Relaxed surfaces of MgNiSb (F-43m)

Miller indices refer to the conventional cell with roughly a = 6.0 Å. A slab's termination, or an adsorbate's site, needn't be the most stable one. Unless it was free, the lattice is the bulk crystal's, which may come from another functional.

A (110) slab with H added as an adsorbate (HMg8Ni8Sb8), relaxed in r2SCAN with the first 12 atoms held:
25
Lattice="4.2661 6.0332 0 -4.2661 6.0332 0 0 0 20.7192" pbc="T T F"
Sb 0 2.959 5.884
Mg 0 6.021 5.922
Sb 0 8.992 5.884
Mg 0 12.055 5.922
Ni -2.133 7.648 6.089
Ni 2.133 7.648 6.089
Ni 0 4.487 8.01
Sb -2.133 6.019 8.005
Sb 2.133 6.019 8.005
Ni 0 10.52 8.01
Mg -2.133 3.031 8.115
Mg 2.133 3.031 8.115
Mg 0 0.001 10.113
Sb 0 2.992 10.137
Mg 0.001 5.993 10.169
Ni -2.136 7.502 10.212
Ni 2.136 7.502 10.212
Sb 0 9.001 10.238
Ni 0 10.628 12.136
Ni -0.001 4.453 12.276
Sb -2.114 5.919 12.284
Sb 2.114 5.919 12.284
Mg -2.023 2.909 12.39
Mg 2.023 2.911 12.39
H 0.004 3.166 13.162
